Relaxed structures from a DFT study of the reaction N-H* + AlMe3 → N-AlMe2* + CH4 (first ligand exchange) on α-cristobalite SiO2(101) with 4.9 NH2 per nm²

They can include metastable forms, forms that only their symmetry keeps from distorting, and reference structures, such as a clean host or a free molecule. Many lattices were held, and may come from another functional. Learned potentials proposed many of the starting structures, and made any amorphous part.

A slab (1 Al, 2 C, 29 H, 8 N, 56 O and 32 Si atoms), relaxed in r2SCAN+rVV10 with the first 40 atoms held:
128
Lattice="12.8567 0 0 -2.0524 12.6918 0 0 0 25" pbc="T T F"
H 7.08 2.814 6
H 3.353 5.987 6
H -0.375 9.16 6
H 8.755 12.333 6
H 1.73 0.184 6.474
H 10.859 3.357 6.474
H 7.132 6.53 6.474
H 3.405 9.703 6.474
O 5.86 1.102 7.332
O 2.133 4.275 7.332
O 11.262 7.448 7.332
O 7.535 10.621 7.332
Si 6.589 2.542 7.355
Si 2.862 5.715 7.355
Si -0.866 8.888 7.355
Si 8.264 12.061 7.355
Si 2.254 0.295 7.843
O 9.267 0.518 7.774
Si 11.383 3.467 7.843
O 5.539 3.691 7.774
Si 7.656 6.64 7.843
O 1.812 6.864 7.774
Si 3.929 9.813 7.843
O 10.941 10.037 7.774
O 0 2.816 7.898
O 9.129 5.989 7.898
O 5.402 9.162 7.898
O 1.675 12.335 7.898
Si 5.232 0.017 8.345
O 2.383 1.84 8.29
Si 1.505 3.19 8.345
O 11.512 5.013 8.29
Si 10.634 6.363 8.345
O 7.785 8.186 8.29
Si 6.907 9.536 8.345
O 4.058 11.358 8.29
O 7.806 2.577 8.414
O 4.078 5.75 8.414
O 0.351 8.923 8.414
O 9.481 12.096 8.414
Si 10.78 11.241 8.844
Si 9.101 1.718 8.856
O 10.409 2.67 8.87
Si 5.375 4.893 8.852
O 6.686 5.839 8.866
Si 1.653 8.066 8.857
O 2.953 9.025 8.865
O -0.773 12.194 8.867
O 5.257 0.681 9.811
O 1.53 3.82 9.827
O 10.668 6.97 9.84
O 6.959 10.174 9.828
O 5.142 4.324 10.346
O 10.571 10.669 10.336
O 8.887 1.147 10.36
O 1.475 7.512 10.366
O 5.597 8.397 11.179
Si 4.627 0.427 11.266
O 0.107 2.203 11.337
Si 0.919 3.605 11.299
Si 10.071 6.717 11.313
Si 6.33 9.829 11.272
O 1.782 11.708 11.253
O 9.313 5.285 11.35
O -0.079 4.827 11.637
O 5.249 10.989 11.636
O 3.619 1.619 11.652
O 9.046 7.913 11.669
Si 5.72 4.498 11.849
Si -1.741 10.861 11.845
Si 9.429 1.271 11.881
O 7.186 3.826 11.934
Si 2.021 7.709 11.882
O 10.913 0.659 12.01
O -0.27 10.214 11.995
O 3.493 7.095 12.068
O 5.852 0.403 12.329
O 5.86 6.039 12.292
O 2.11 9.274 12.297
O -1.616 12.416 12.274
Si 12.434 1.094 12.394
O 9.5 2.807 12.386
O 2.117 3.618 12.381
Si 8.69 4.214 12.399
O 11.25 6.776 12.416
Si 5.043 7.447 12.405
O 7.499 9.902 12.397
Si 1.251 10.643 12.356
Si 5.064 12.169 12.709
O 8.436 0.401 12.85
Si 3.424 2.756 12.801
Si -0.273 5.937 12.81
Si 8.832 9.068 12.787
O 10.098 10.083 12.827
O 4.734 3.703 12.866
O 1.007 6.925 12.875
N 5.337 8.181 13.886
N 1.521 11.367 13.882
N -0.192 1.742 13.954
N 8.847 4.89 13.962
H 1.239 12.339 14.013
H -0.359 2.737 14.089
H 8.476 5.831 14.078
H 6.285 7.914 14.157
N 3.169 2.012 14.316
N -0.504 5.182 14.321
N 8.609 8.316 14.309
N 4.613 11.418 14.252
H 3.575 11.492 14.265
H 2.187 1.9 14.554
H 11.384 5.084 14.61
H 12.32 1.22 14.749
H 8.541 4.319 14.739
H 9.453 7.909 14.699
H 1.303 10.825 14.709
H 8.16 8.872 15.029
H 4.944 11.981 15.035
H 3.69 2.359 15.109
H 0.085 5.451 15.095
H 2.302 8.875 15.131
Al 4.826 9.503 15.054
C 3.048 9.216 15.859
H 7.118 10.493 15.873
C 6.294 9.92 16.323
H 2.637 10.087 16.385
H 3.128 8.418 16.609
H 6.733 9.024 16.779
H 5.934 10.528 17.164

A slab (1 Al, 2 C, 29 H, 8 N, 56 O and 32 Si atoms), relaxed in r2SCAN+rVV10 with the first 40 atoms held:
128
Lattice="12.8567 0 0 -2.0524 12.6918 0 0 0 25" pbc="T T F"
H 7.08 2.814 6
H 3.353 5.987 6
H -0.375 9.16 6
H 8.755 12.333 6
H 1.73 0.184 6.474
H 10.859 3.357 6.474
H 7.132 6.53 6.474
H 3.405 9.703 6.474
O 5.86 1.102 7.332
O 2.133 4.275 7.332
O 11.262 7.448 7.332
O 7.535 10.621 7.332
Si 6.589 2.542 7.355
Si 2.862 5.715 7.355
Si -0.866 8.888 7.355
Si 8.264 12.061 7.355
Si 2.254 0.295 7.843
O 9.267 0.518 7.774
Si 11.383 3.467 7.843
O 5.539 3.691 7.774
Si 7.656 6.64 7.843
O 1.812 6.864 7.774
Si 3.929 9.813 7.843
O 10.941 10.037 7.774
O 0 2.816 7.898
O 9.129 5.989 7.898
O 5.402 9.162 7.898
O 1.675 12.335 7.898
Si 5.232 0.017 8.345
O 2.383 1.84 8.29
Si 1.505 3.19 8.345
O 11.512 5.013 8.29
Si 10.634 6.363 8.345
O 7.785 8.186 8.29
Si 6.907 9.536 8.345
O 4.058 11.358 8.29
O 7.806 2.577 8.414
O 4.078 5.75 8.414
O 0.351 8.923 8.414
O 9.481 12.096 8.414
Si 9.103 1.72 8.856
O 10.411 2.67 8.865
Si 5.378 4.893 8.855
O 6.68 5.851 8.866
Si 1.65 8.066 8.852
O 2.955 9.02 8.868
Si 10.777 11.238 8.855
O -0.772 12.189 8.87
O 5.254 0.649 9.826
O 1.54 3.818 9.826
O 10.686 7.001 9.824
O 6.929 10.199 9.812
O 8.894 1.161 10.358
O 5.183 4.339 10.36
O 1.448 7.504 10.353
O 10.563 10.672 10.36
Si 4.636 0.446 11.298
O 0.156 2.172 11.343
Si 0.925 3.598 11.296
O 9.288 5.322 11.296
Si 10.071 6.726 11.282
O 5.52 8.551 11.287
Si 6.295 9.97 11.268
O 1.784 11.729 11.343
O 3.63 1.665 11.624
O -0.101 4.808 11.601
O 9.011 7.915 11.606
O 5.284 11.168 11.63
Si 9.446 1.351 11.871
Si 5.742 4.524 11.872
Si 1.989 7.691 11.867
Si -1.747 10.839 11.876
O 10.916 0.695 12.003
O 7.213 3.893 12.022
O 3.467 7.06 12.02
O -0.274 10.204 12.018
O 9.56 2.894 12.319
O 5.845 6.091 12.288
O 2.095 9.248 12.295
O 7.52 9.982 12.334
O -1.661 12.383 12.338
O 5.833 0.467 12.384
Si 12.436 1.097 12.411
O 2.118 3.646 12.384
Si 8.738 4.298 12.441
O 11.242 6.784 12.392
Si 4.995 7.464 12.372
Si 1.25 10.628 12.405
Si 8.801 9.073 12.695
Si 3.431 2.782 12.793
Si -0.296 5.908 12.783
Si 5.087 12.292 12.794
O 8.448 0.551 12.873
O 4.727 3.753 12.873
O 0.989 6.897 12.864
O 10.104 10.008 12.868
N 5.292 8.161 13.909
N -0.187 1.764 13.962
N 8.959 4.972 13.972
N 1.484 11.28 13.963
H -0.326 2.767 14.083
H 5.008 9.13 14.053
H 1.317 12.276 14.095
H 7.311 8.285 14.205
N 8.355 8.277 14.216
N 3.187 2.019 14.299
N -0.515 5.111 14.274
N 4.837 11.522 14.298
H 11.358 5.015 14.519
H 3.854 11.404 14.532
H 2.208 1.907 14.552
H 8.874 4.203 14.642
H 5.076 7.61 14.732
H 12.311 1.264 14.763
H 1.135 10.762 14.758
H 8.62 8.87 15.005
H 3.731 2.334 15.088
H -0.007 5.473 15.069
Al 8.708 6.454 15.077
H 5.352 11.865 15.097
H 6.222 5.826 15.473
H 11.097 7.383 15.577
C 7.031 6.22 16.102
C 10.286 6.938 16.166
H 6.664 7.136 16.585
H 10.718 6.088 16.708
H 7.168 5.49 16.912
H 10.01 7.671 16.938

A slab (1 Al, 2 C, 29 H, 8 N, 56 O and 32 Si atoms), relaxed in r2SCAN+rVV10 with the first 40 atoms held:
128
Lattice="12.8567 0 0 -2.0524 12.6918 0 0 0 25" pbc="T T F"
H 7.08 2.814 6
H 3.353 5.987 6
H -0.375 9.16 6
H 8.755 12.333 6
H 1.73 0.184 6.474
H 10.859 3.357 6.474
H 7.132 6.53 6.474
H 3.405 9.703 6.474
O 5.86 1.102 7.332
O 2.133 4.275 7.332
O 11.262 7.448 7.332
O 7.535 10.621 7.332
Si 6.589 2.542 7.355
Si 2.862 5.715 7.355
Si -0.866 8.888 7.355
Si 8.264 12.061 7.355
Si 2.254 0.294 7.843
O 9.266 0.518 7.774
Si 11.383 3.467 7.843
O 5.539 3.691 7.774
Si 7.656 6.64 7.843
O 1.812 6.864 7.774
Si 3.929 9.813 7.843
O 10.942 10.037 7.774
O 0 2.816 7.898
O 9.129 5.989 7.898
O 5.402 9.162 7.898
O 1.675 12.335 7.898
Si 5.232 0.017 8.345
O 2.383 1.84 8.29
Si 1.505 3.19 8.345
O 11.512 5.013 8.29
Si 10.634 6.363 8.345
O 7.785 8.186 8.29
Si 6.907 9.536 8.345
O 4.058 11.358 8.29
O 7.806 2.577 8.414
O 4.078 5.75 8.414
O 0.351 8.923 8.414
O 9.48 12.096 8.414
Si 9.104 1.721 8.851
O 10.409 2.673 8.869
Si 5.378 4.894 8.852
O 6.684 5.847 8.868
Si 1.648 8.065 8.855
O 2.955 9.018 8.867
Si 10.778 11.238 8.852
O -0.773 12.192 8.868
O 5.252 0.649 9.828
O 1.545 3.819 9.825
O 10.701 7.001 9.821
O 6.926 10.166 9.828
O 1.428 7.499 10.349
O 10.56 10.667 10.347
O 8.885 1.184 10.36
O 5.195 4.333 10.36
Si 4.633 0.438 11.301
O 0.119 2.2 11.33
Si 0.904 3.619 11.288
O 9.251 5.374 11.28
Si 10.052 6.795 11.271
O 5.477 8.561 11.334
Si 6.296 9.959 11.295
O 1.793 11.717 11.347
O 3.623 1.657 11.624
O -0.097 4.846 11.579
O 9.03 8.007 11.554
O 5.31 11.194 11.623
Si 9.445 1.352 11.869
Si 5.693 4.542 11.884
Si 1.946 7.669 11.874
Si -1.748 10.842 11.861
O 10.911 0.706 11.994
O 3.422 7.022 12.016
O -0.276 10.202 11.996
O 7.178 3.921 12.097
O 9.561 2.92 12.305
Si 8.724 4.294 12.347
O 5.801 6.098 12.31
O 2.083 9.229 12.295
O -1.637 12.4 12.284
O 5.83 0.469 12.388
Si 12.442 1.094 12.388
O 2.089 3.634 12.392
O 11.178 6.77 12.422
Si 4.933 7.471 12.404
O 7.487 9.953 12.388
Si 1.245 10.612 12.401
Si 3.399 2.767 12.794
Si -0.355 5.891 12.814
Si 8.803 9.083 12.757
Si 5.091 12.3 12.796
O 8.437 0.589 12.878
O 4.695 3.745 12.876
O 0.928 6.9 12.866
O 10.101 10.053 12.86
N 8.942 5.044 13.947
H 8.715 6.055 13.907
N -0.189 1.731 13.955
N 5.153 8.137 13.959
N 1.469 11.258 13.964
H 12.33 2.683 14.085
H 4.99 9.136 14.074
H 1.268 12.246 14.1
N 8.516 8.239 14.21
N 3.148 2.014 14.3
N -0.703 5.104 14.255
N 4.848 11.541 14.301
H 7.549 8.252 14.522
H 2.174 1.912 14.57
H 8.247 4.649 14.585
H 3.875 11.444 14.577
H 12.334 1.167 14.726
H 0.116 4.751 14.741
H 4.77 7.636 14.75
H 1.128 10.723 14.751
H 9.158 8.303 14.987
H 3.734 2.253 15.085
H 5.432 11.8 15.081
H 10.08 2.364 15.215
Al 10.574 4.934 15.205
C 10.3 3.13 15.969
H 10.66 7.371 16.111
H 11.174 2.776 16.532
C 10.23 6.422 16.458
H 9.465 3.122 16.682
H 9.172 6.598 16.691
H 10.717 6.208 17.419

A slab (1 Al, 2 C, 29 H, 8 N, 56 O and 32 Si atoms), relaxed in r2SCAN+rVV10 with the first 40 atoms held:
128
Lattice="12.8567 0 0 -2.0524 12.6918 0 0 0 25" pbc="T T F"
H 7.08 2.814 6
H 3.353 5.987 6
H -0.375 9.16 6
H 8.755 12.333 6
H 1.73 0.184 6.474
H 10.859 3.357 6.474
H 7.132 6.53 6.474
H 3.405 9.703 6.474
O 5.86 1.102 7.332
O 2.133 4.275 7.332
O 11.262 7.448 7.332
O 7.535 10.621 7.332
Si 6.589 2.542 7.355
Si 2.862 5.715 7.355
Si -0.866 8.888 7.355
Si 8.264 12.061 7.355
Si 2.254 0.294 7.843
O 9.266 0.518 7.774
Si 11.383 3.467 7.843
O 5.539 3.691 7.774
Si 7.656 6.64 7.843
O 1.812 6.864 7.774
Si 3.929 9.813 7.843
O 10.942 10.037 7.774
O 0 2.816 7.898
O 9.129 5.989 7.898
O 5.402 9.162 7.898
O 1.675 12.335 7.898
Si 5.232 0.017 8.345
O 2.383 1.84 8.29
Si 1.505 3.19 8.345
O 11.512 5.013 8.29
Si 10.634 6.363 8.345
O 7.785 8.186 8.29
Si 6.907 9.536 8.345
O 4.058 11.358 8.29
O 7.806 2.577 8.414
O 4.078 5.75 8.414
O 0.351 8.923 8.414
O 9.48 12.096 8.414
Si 9.105 1.721 8.848
O 10.409 2.675 8.866
Si 5.376 4.892 8.851
O 6.68 5.848 8.868
Si 1.649 8.066 8.85
O 2.956 9.017 8.869
Si 10.779 11.238 8.853
O -0.773 12.192 8.868
O 5.272 0.64 9.833
O 1.538 3.827 9.824
O 10.66 7.007 9.823
O 6.946 10.163 9.829
O 8.902 1.151 10.342
O 5.171 4.32 10.349
O 1.432 7.497 10.347
O 10.579 10.668 10.353
Si 4.664 0.415 11.308
O 0.162 2.173 11.332
Si 0.936 3.593 11.298
O 9.274 5.358 11.323
Si 10.058 6.773 11.297
O 5.535 8.533 11.331
Si 6.321 9.95 11.295
O 1.824 11.692 11.336
O 3.644 1.625 11.634
O -0.09 4.794 11.637
O 5.313 11.165 11.62
O 9.029 7.969 11.653
Si 9.47 1.332 11.845
Si 5.739 4.488 11.855
Si 2.001 7.663 11.851
Si -1.718 10.843 11.863
O 10.938 0.675 11.973
O 7.212 3.843 11.981
O 3.475 7.011 11.958
O -0.248 10.191 12
O 9.593 2.888 12.278
O 5.856 6.047 12.285
O 2.123 9.215 12.295
O -1.607 12.395 12.3
O 5.843 0.434 12.415
Si 12.456 1.084 12.392
O 2.136 3.621 12.38
Si 8.733 4.256 12.379
O 11.257 6.79 12.379
Si 4.992 7.414 12.367
O 7.509 9.965 12.398
Si 1.277 10.597 12.397
O 8.461 0.565 12.845
Si 3.439 2.746 12.794
Si -0.294 5.919 12.793
Si 8.828 9.103 12.8
Si 5.117 12.274 12.804
O 4.744 3.711 12.871
O 1.012 6.879 12.868
O 10.131 10.063 12.869
N 8.946 4.91 13.943
N 5.192 8.051 13.946
N -0.198 1.736 13.955
N 1.508 11.24 13.959
H -0.376 2.732 14.077
H 8.761 5.902 14.07
H 4.814 8.984 14.086
H 1.359 12.238 14.093
N 3.183 2.002 14.305
N -0.551 5.18 14.307
N 8.565 8.39 14.325
N 4.98 11.546 14.329
H 8.483 11.856 14.335
H 4.025 11.252 14.529
H 2.208 1.89 14.566
H 11.331 5.071 14.57
H 7.599 8.205 14.576
H 12.252 1.217 14.724
H 8.581 4.389 14.729
H 4.912 7.462 14.72
H 1.136 10.728 14.747
H 3.751 2.273 15.092
H 0.019 5.453 15.092
H 9.127 8.654 15.12
C 8.036 12.002 15.324
H 9.953 0.392 15.447
Al 6.313 11.101 15.45
H 8.751 11.658 16.079
H 6.528 8.979 16.882
H 4.842 9.497 16.854
C 5.874 9.858 16.894
H 6.016 10.326 17.876
